Relaxed structures: amorphous As23In11Te39Se27

A learned potential made each cell by melting and quenching, and DFT then relaxed it at 0 K.

A cell of the glass, with its volume free (23 As, 11 In, 27 Se and 39 Te atoms), relaxed in r2SCAN+rVV10:
100
Lattice="14.6327 0 0 0 14.6327 0 0 0 14.6327" pbc="T T T"
Te 13.289 7.013 0.34
Te 0.786 14.628 0.291
As 2.25 8.466 0.582
Te 9.602 11.825 0.602
Se 10.559 0.898 1.26
Te 1.066 5.266 1.323
Se 4.177 7.243 1.369
As 8.594 14.159 1.495
Te 9.2 4.634 1.766
Te 6.531 5.156 2.127
Te 3.254 2.548 2.204
Te 13.565 13.89 2.238
Te 7.599 8.635 2.3
Se 13.35 10.335 2.327
Te 4.314 11.187 2.259
Te 3.975 14.447 2.316
Te 14.448 3.17 2.593
As 1.161 10.942 2.681
As 13.577 8.022 2.788
As 8.501 11.048 2.841
Te 10.938 7.584 3.318
Se 12.196 4.095 3.422
Te 7.355 1.889 3.526
As 10.621 10.477 4.055
Te 0.728 13.069 4.196
Te 1.865 8.986 4.322
Se 10.798 13.017 4.5
Te 5.684 14.462 4.508
Se 3.868 5.552 4.573
As 6.189 5.046 4.854
As 4.974 8.532 4.958
Se 5.835 10.784 4.998
Te 9.486 1.405 5.168
Te 0.366 5.787 5.412
Se 7.129 7.249 5.576
As 12.608 4.677 5.724
Se 2.322 1.805 5.874
Se 13.478 0.81 6.009
Te 11.133 6.937 5.972
As 9.064 12.814 6.18
Te 9.411 10.118 6.41
Se 13.067 10.504 6.356
In 1.093 10.342 6.643
In 3.061 4.244 6.712
Te 8.992 3.684 6.805
In 12.758 13.099 6.911
Te 2.55 12.635 7.021
Se 4.096 8.432 7.218
In 4.567 0.907 7.274
As 0.692 1.031 7.519
In 4.992 11.231 7.542
Te 5.602 3.496 7.756
In 0.295 6.785 8.026
Se 6.318 13.63 8.022
Se 10.369 13.894 7.983
Te 11.263 3.348 8.318
In 6.403 7.428 8.322
As 14.418 3.167 8.52
Se 8.641 6.018 8.819
Se 12.426 7.086 8.824
Se 7.297 9.948 8.842
Se 1.058 9.093 9.024
In 13.123 9.918 8.956
Te 1.808 4.725 9.292
Se 13.803 12.622 9.411
Se 3.087 0.548 9.601
Se 4.155 11.177 10.197
In 11.317 12.83 10.229
Te 4.859 6.078 10.43
In 5.264 13.762 10.528
As 7.738 4.637 10.605
Te 9.753 2.721 10.652
Te 10.782 10.092 10.66
As 4.018 2.429 10.844
Te 13.897 1.999 10.863
As 6.178 10.181 11.005
Se 6.185 1.562 11.272
Te 13.082 6.474 11.276
Te 7.647 12.278 11.737
In 10.931 4.896 12.157
As 4.253 7.929 12.207
Se 8.532 5.889 12.495
Se 11.058 14.067 12.463
Te 0.722 3.466 12.664
As 12.517 10.252 12.716
As 0.126 13.235 12.761
As 2.748 1.691 12.912
Te 1.919 7.066 13.033
Se 4.217 13.583 13.094
Te 0.829 10.737 13.26
As 12.493 12.619 13.711
As 6.305 12.879 14.004
As 5.633 6.956 14.109
Se 7.4 0.379 14.192
Te 3.559 10.681 14.223
Se 11.781 3.608 14.278
Te 11.086 8.776 14.328
Te 7.19 9.109 14.258
Te 4.346 3.12 14.39
As 9.615 2.674 14.585

A cell of the glass, with its volume free (23 As, 11 In, 27 Se and 39 Te atoms), relaxed in r2SCAN+rVV10:
100
Lattice="14.6573 0 0 0 14.6573 0 0 0 14.6573" pbc="T T T"
Te 13.832 2.07 0.029
Te 7.304 3.056 0.024
Te 0.152 4.845 0.432
Te 11.146 7.646 0.511
As 4.056 7.379 0.729
Te 5.661 11.505 0.667
Te 4.909 14.109 0.679
Se 7.002 7.518 0.996
Te 1.343 7.539 1.13
Te 7.526 0.565 1.337
Se 4.17 5.061 1.377
Se 1.375 10.849 1.903
Te 8.671 10.66 2.045
In 6.955 5.108 2.102
Se 12.426 10.778 2.137
Se 12.549 14.353 2.141
Se 9.682 5.109 2.534
As 10.753 9.127 2.677
Te 13.443 5.155 2.791
Te 2.086 1.165 3.017
Te 9.93 2.622 2.986
As 7.226 8.744 3.086
As 11.318 12.613 3.249
Te 5.012 10.133 3.407
As 2.254 7.218 3.609
As 0.872 12.374 3.723
Te 3.154 13.551 4.138
Te 5.974 1.405 4.254
Te 1.11 4.952 4.263
In 13.001 0.681 4.501
Se 6.624 5.136 4.712
Te 0.245 8.577 4.711
Se 9.07 14.411 4.658
Se 0.642 1.731 5.032
As 4.796 3.645 5.014
As 8.44 2.027 5.116
As 1.815 10.631 5.225
Se 12.464 12.797 5.446
Te 11.487 6.948 5.564
Te 12.006 9.684 5.8
Te 4.869 8.524 5.865
As 8.32 9.735 6.278
Te 6.066 12.436 6.331
Se 11.738 1.984 6.469
In 10.39 13.975 6.977
Te 8.779 7.259 7.089
As 5.627 3.114 7.306
As 2.765 5.682 7.269
Te 0.681 11.604 7.402
As 6.168 10.109 7.481
Te 3.929 1.122 7.698
Se 1.319 3.818 7.794
In 14.11 8.832 7.794
Se 9.788 11.105 7.768
As 13.553 1.412 8.023
Se 8.278 0.593 8.211
Te 12.385 6.505 8.233
Se 4.618 4.873 8.693
Te 3.203 11.588 8.701
In 5.918 13.969 8.713
Se 9.348 4.227 8.887
Te 1.88 7.473 9.041
Te 12.468 13.88 8.982
Te 6.869 7.315 9.328
As 8.226 11.366 9.626
As 9.737 1.913 9.689
Se 12.895 2.998 9.775
In 0.053 5.175 9.776
In 2.742 2.629 9.935
Se 12.846 10.084 9.929
As 8.575 9.008 10.446
As 7.699 4.938 10.451
Se 1.418 0.35 10.754
In 11.151 8.04 10.804
Se 9.932 12.349 10.96
Te 2.495 11.175 11.334
Te 5.792 12.937 11.311
As 14.543 9.143 11.367
Se 4.837 1.899 11.517
Se 8.463 2.026 11.685
Se 1.441 4.076 11.748
In 14.221 1.904 11.846
Te 13.435 6.714 11.939
Te 4.726 9.468 12.103
In 8.25 14.066 12.062
Se 11.855 0.414 12.247
Se 5.138 5.675 12.201
Te 9.161 5.969 12.539
As 3.289 0.361 12.591
Te 11.408 4.298 12.798
As 3.497 7.232 12.911
Te 7.759 8.917 12.879
Te 11.112 9.779 13.38
Te 13.982 12.516 13.43
As 13.775 9.914 13.614
In 4.55 3.613 13.719
As 11.253 1.866 14.012
Se 2.611 1.923 14.317
Te 1.896 12.245 14.514
Se 9.059 13.818 14.576

A cell of the glass, with its volume free (23 As, 11 In, 27 Se and 39 Te atoms), relaxed in r2SCAN+rVV10:
100
Lattice="14.6741 0 0 0 14.6741 0 0 0 14.6741" pbc="T T T"
Te 13.449 3.616 0.113
In 0.881 6.749 0.076
As 10.546 11.269 0.292
Se 6.429 7.892 0.38
As 3.323 1.671 0.503
As 5.776 13.67 0.633
In 13.44 13.874 0.89
Te 10.163 8.808 1.091
Se 2.882 7.958 1.219
Se 11.142 0.681 1.543
Te 4.84 11.057 1.451
As 7.738 5.367 1.698
As 3.545 14.169 1.725
Se 8.688 3.105 1.941
Se 13.909 6.494 2.089
As 1.397 9.535 2.084
Te 5.236 4.86 2.427
As 6.662 9.427 2.411
Te 0.365 0.875 2.591
In 6.341 2.019 2.613
Te 7.604 13.948 2.616
Te 12.969 11.826 2.786
Se 4.166 0.815 3.63
In 12.585 1.938 3.572
Se 11.576 4.414 3.574
As 14.566 8.187 3.595
Te 3.117 10.576 3.894
Te 4.846 8.325 4.074
Te 8.231 6.33 4.208
Te 0.422 12.964 4.228
Te 2.152 4.462 4.351
As 9.775 11.524 4.612
In 9.458 3.097 4.671
Te 5.977 13.246 4.76
Se 10.661 0.686 4.995
As 6.067 4.988 4.984
Te 11.075 9.266 5.012
Te 1.765 7.065 5.198
Te 7.342 10.75 5.191
Se 6.842 2.707 5.32
Te 0.784 10.431 5.957
In 12.235 4.813 6.121
Se 13.67 2.602 6.213
Se 3.05 13.464 6.195
Te 1.447 3.367 6.793
As 9.875 12.751 6.754
Te 12.331 12.042 7.103
Te 13.086 7.203 7.191
Se 10.089 3.774 7.261
In 11.194 1.346 7.612
Te 8.686 7.217 7.573
As 10.852 8.659 7.58
As 3.743 0.557 7.741
Te 4.341 4.302 7.766
As 1.956 12 7.821
As 3.997 6.958 8.084
Te 8.314 11.182 8.287
Se 3.866 10.722 8.449
Te 13.146 14.197 8.642
Se 5.639 14.363 8.951
Se 9.187 0.375 9.167
Se 2.105 6.895 9.559
Se 2.261 14.646 9.587
Se 7.399 3.56 9.715
Se 5.796 6.804 9.67
Te 14.506 10.533 10.068
In 2.424 9.478 10.24
Te 3.664 3.47 10.321
As 12.694 4.711 10.342
Te 9.144 6.229 10.266
Se 0.306 4.062 10.484
Te 9.949 11.436 10.531
Se 11.906 2.481 10.565
As 4.292 0.137 10.946
Te 6.328 9.253 10.9
As 10.508 14.05 10.885
In 9.359 2.616 11.173
Te 11.077 8.032 11.156
As 6.019 2.873 11.514
Te 0.354 12.752 11.624
In 3.942 6.147 11.699
Te 7.046 11.957 11.953
Te 4.046 8.997 12.547
Te 4.278 12.599 12.479
Te 8.878 0.355 12.849
Te 12.144 5.854 12.765
Se 0.02 8.326 12.844
In 0.741 3.125 12.881
Te 9.408 4.907 13.12
Se 12.029 10.896 13.068
Se 12.929 0.08 13.168
Se 2.167 0.924 13.202
Te 6.252 4.871 13.273
Se 2.517 4.965 13.747
As 8.355 8.6 13.778
As 11.489 1.766 14.096
Te 0.969 11.823 14.187
As 8.06 11.008 14.342
As 13.786 9.904 14.42
Se 5.696 1.56 14.622

A cell of the glass, with its volume free (23 As, 11 In, 27 Se and 39 Te atoms), relaxed in r2SCAN+rVV10:
100
Lattice="14.7223 0 0 0 14.7223 0 0 0 14.7223" pbc="T T T"
Se 8.51 9.446 0.333
As 1.666 13.001 0.391
Te 11.05 6.143 0.483
Te 5.674 8.086 0.611
As 7.886 5.03 0.769
Te 12.319 10.134 0.861
Te 8.969 14.266 0.868
Te 5.019 14.248 1.442
As 2.191 3.804 1.491
Se 14.574 3.424 1.604
Te 1.351 7.317 1.556
As 4.03 11.761 1.699
Se 14.564 13.731 1.789
As 9.999 10.197 2.09
As 8.788 3.186 2.243
Se 6.26 6.068 2.195
Se 3.114 2.108 2.919
Se 5.953 10.969 2.884
As 2.503 5.619 3.219
As 9.983 7.96 3.188
In 1.135 0.545 3.504
Te 10.987 3.919 3.484
Te 13.026 10.604 3.497
Te 1.887 9.876 3.644
Te 6.866 3.181 3.98
Te 11.813 14.438 4.015
Te 7.903 0.579 4.253
Te 4.502 9.295 4.289
Te 12.189 8.105 4.522
Se 0.578 5.448 4.603
Te 7.94 8.423 4.874
Te 9.945 12.684 4.921
Se 2.881 13.597 4.862
Se 14.462 1.828 5.263
As 1.381 11.79 5.479
Te 10.086 5.378 5.62
Se 6.306 12.636 5.902
In 1.551 3.694 6.303
Te 4.06 2.36 6.47
In 13.259 14.475 6.523
As 7.14 0.039 6.69
Te 13.332 11.517 6.874
Te 8.765 9.921 7.032
Te 12.482 4.541 7.064
Se 5.248 8.655 7.299
In 2.888 14.691 7.333
Te 6.662 5.493 7.432
Se 2.453 10.871 7.421
As 9.259 13.589 7.368
Se 3.025 5.755 7.824
As 0.025 7.512 7.798
Te 10.936 0.806 7.88
In 5.243 11.3 7.904
As 8.295 3.493 8.004
Se 12.52 6.751 8.369
Se 0.547 14.601 8.479
Se 0.138 3.703 8.577
Te 11.384 10.946 8.8
In 4.659 3.861 8.913
As 8.707 8.101 8.95
Se 4.694 13.809 9.005
In 0.582 11.983 9.08
As 6.232 7.686 9.235
As 1.157 5.786 9.275
Te 10.09 4.699 9.523
Se 6.97 2.392 9.796
Te 0.128 9.02 10.029
Se 2.66 8.614 10.365
Se 3.04 2.225 10.571
Te 5.877 10.307 10.635
Te 8.633 10.001 10.796
Te 12.822 12.073 10.949
As 12.314 14.715 11.009
Se 8.623 5.921 11.24
Te 9.689 14.517 11.32
Se 4.698 5.324 11.382
Se 2.211 12.271 11.377
In 3.891 14.484 11.468
In 6.992 4.018 11.917
Te 10.786 2.787 12.019
Se 12.732 4.73 11.956
Te 11.329 8.558 12.349
Te 0.349 0.975 12.378
Te 6.533 0.066 12.455
As 3.382 3.637 12.543
Se 1.379 4.924 12.543
In 2.696 9.276 12.904
As 0.43 12.275 13.029
As 12.885 6.728 13.405
As 12.899 14.429 13.485
Te 10.151 12.832 13.568
As 9.303 7.543 13.74
Se 0.311 9.953 13.689
In 14.316 3.352 13.751
Te 4.721 10.923 13.941
Te 2.678 0.5 14.17
Se 6.748 3.212 14.36
Te 3.35 6.821 14.382
Te 11.687 1.822 14.526
As 6.81 13.22 14.535

A cell of the glass, with its volume free (23 As, 11 In, 27 Se and 39 Te atoms), relaxed in r2SCAN+rVV10:
100
Lattice="14.6821 0 0 0 14.6821 0 0 0 14.6821" pbc="T T T"
Te 7.39 14.277 0.09
Te 10.598 9.55 0.336
Se 3.681 8.031 0.441
Te 1.733 4.135 0.7
Te 14.346 7.783 0.679
As 10.615 12.222 0.693
Se 12.946 12.874 0.79
Te 9.468 1.138 1.049
In 6.26 7.748 1
Se 1.738 11.557 0.997
Se 4.853 2.412 1.438
Te 6.956 5.234 1.939
In 3.884 10.383 1.906
Se 1.396 0.298 2.081
Se 6.379 9.735 2.747
As 1.208 12.716 2.973
Te 14.287 4.445 3.055
Se 13.752 10.017 3.1
As 13.401 12.394 3.114
In 3.888 0.857 3.236
As 1.598 7.32 3.198
Te 9.844 12.004 3.179
Se 12.405 1.079 3.338
Se 3.619 6 3.292
Te 10.6 6.852 3.532
Se 4.665 13.007 3.566
In 11.236 9.576 3.658
In 0.234 1.791 4.02
Te 9.421 3.215 4.271
In 5.135 8.206 4.531
Te 2.522 9.423 4.483
Te 7.151 6.192 4.816
As 14.642 6.41 4.834
Te 8.459 0.692 5.115
As 11.839 2.691 5.068
Se 2.633 2.039 5.256
In 3.165 4.588 5.455
Te 5.963 1.632 5.596
Te 3.124 12.76 5.592
Te 7.288 12.357 5.715
As 11.809 0.37 6.001
As 10.184 6.962 6.134
Se 14.145 0.761 6.522
Te 10.932 9.467 6.547
Te 14.034 11.784 6.455
Se 1.138 5.572 6.705
Te 5.594 4.965 6.942
Se 12.141 5.81 6.933
Se 5.8 9.017 6.964
Te 5.213 12.667 7.507
Te 13.837 9.277 7.566
As 4.312 7.359 7.736
Te 8.833 11.854 8.034
Te 9.18 3.91 8.107
Se 11.43 0.293 8.569
Se 1.73 9.526 8.596
Te 5.639 0.934 8.726
In 13.854 13.534 8.653
Te 1.82 2.608 8.823
Se 2.051 13.45 8.945
As 9.089 14.342 8.888
As 11.241 5.242 9.096
Se 12.825 3.416 9.298
Te 8.917 7.991 9.381
Te 4.368 3.352 9.613
As 5.264 7.339 10.016
Te 4.944 9.931 10.317
Se 13.812 6.737 10.407
Te 7.699 4.087 10.454
In 1.484 7.833 10.609
In 1.467 11.4 10.583
As 2.026 0.548 10.712
Se 14.256 0.798 10.7
Se 13.465 11.812 10.723
As 14.394 4.434 10.764
Te 9.906 10.119 10.857
Se 3.458 6.227 11.15
Te 5.116 14.076 11.217
As 7.959 6.547 11.441
As 7.711 11.572 11.367
Te 9.254 13.74 11.481
Te 10.296 2.56 12.15
As 13.976 13.62 12.353
Se 1.532 9.636 12.549
Se 1.625 13.358 12.681
Te 10.253 6.394 12.765
As 6.153 1.123 12.939
Te 2.918 3.055 12.944
In 4.233 9.493 13
Te 12.938 4.397 13.228
Se 7.082 8.719 13.371
Te 12.843 9.222 13.498
As 11.318 0.757 13.822
Te 6.935 4.413 13.765
As 0.501 5.832 13.767
As 7.413 11.085 13.886
As 9.521 4.215 14.096
Se 5.073 11.78 14.166
As 4.048 1.079 14.286
Te 13.499 2.012 14.626

A cell of the glass, with its volume free (23 As, 11 In, 27 Se and 39 Te atoms), relaxed in r2SCAN+rVV10:
100
Lattice="14.6659 0 0 0 14.6659 0 0 0 14.6659" pbc="T T T"
Te 12.727 4.804 0.004
Se 6.936 9.96 0.118
In 4.566 8.761 0.282
Te 9.306 2.881 0.434
Te 5.316 2.281 0.649
Se 5.002 13.173 1.02
In 7.271 0.182 1.054
Se 0.688 7.265 1.13
Te 0.295 14.251 1.112
Te 6.525 5.591 1.728
Te 1.083 2.169 1.796
Te 12.32 14.244 2.041
As 14.129 5.445 2.141
Te 1.928 11.685 2.074
Se 3.706 9.669 2.64
As 8.228 11.584 3.001
Te 14.2 10.886 3.136
As 4.401 2.615 3.177
In 2.217 7.535 3.202
Te 8.849 14.156 3.26
Se 12.582 6.876 3.354
Te 12.07 3.14 3.548
Te 10.536 10.523 3.619
Te 3.358 0.282 3.703
Se 9.117 5.553 3.98
Se 4.392 6.294 3.995
Se 7.038 8.798 3.961
Se 6.515 2.455 4.285
As 11.414 5.347 4.856
As 14.478 12.911 4.873
As 7.291 10.85 5.21
Te 4.792 11.647 5.16
Se 12.182 13.491 5.398
As 7.892 7.064 5.466
Te 0.62 7.447 5.5
As 3.678 4.704 5.579
In 12.112 1.427 5.803
Te 1.823 1.217 5.92
As 6.071 4.037 6.061
As 10.388 10.728 6.233
Te 9.358 2.071 6.34
Te 12.822 9.625 6.45
Te 0.009 4.451 6.575
Te 8.364 14.203 6.572
Te 9.935 8.138 6.816
Te 2.654 8.686 6.902
As 4.882 13.641 6.911
Te 0.212 11.448 7.044
Se 2.525 13.826 7.417
Te 3.955 6.338 7.724
Te 13.956 2.029 7.873
Te 5.294 2.6 8.148
Se 6.272 8.971 8.244
Se 8.528 5.202 8.255
Te 1.579 5.254 8.942
As 7.184 11.105 8.894
Te 12.302 6.325 8.99
As 5.1 12.503 9.163
As 7.667 2.589 9.28
As 10.603 4.342 9.285
Se 3.406 10.873 9.298
Te 8.081 14.339 9.397
In 8.028 7.432 9.544
As 10.792 14.314 9.608
Se 14.013 13.883 9.83
Te 14.095 9.143 9.866
As 1.584 1.894 10.63
Se 9.925 8.795 10.829
Se 10.651 12.136 10.762
In 4.766 9.108 10.873
Te 14.352 3.764 10.958
In 13.333 11.623 10.973
Se 11.016 1.437 11.153
Te 2.827 6.868 11.331
Se 7.058 10.773 11.293
As 11.573 7.052 11.425
Se 6.766 2.858 11.482
Se 10.228 5.039 11.585
Se 6.456 7.029 11.635
As 0.171 0.259 11.87
Te 4.424 14.339 11.989
Te 0.45 7.962 12.188
Te 1.987 13.05 12.349
Se 2.863 2.784 12.481
In 8.825 1.743 12.609
In 8.259 8.511 12.979
Se 3.492 10.22 13.056
As 1.092 4.353 13.175
Se 7.886 13.911 13.267
In 5.577 11.865 13.371
In 10.367 12.785 13.353
Se 13.827 11.772 13.566
Te 11.683 0.398 14.155
As 14.317 2.723 14.286
As 7.993 5.032 14.304
Te 12.645 9.645 14.266
As 3.68 0.275 14.533
Te 9.869 6.859 14.593
Se 10.226 10.535 14.641
Te 4.402 6.015 14.658
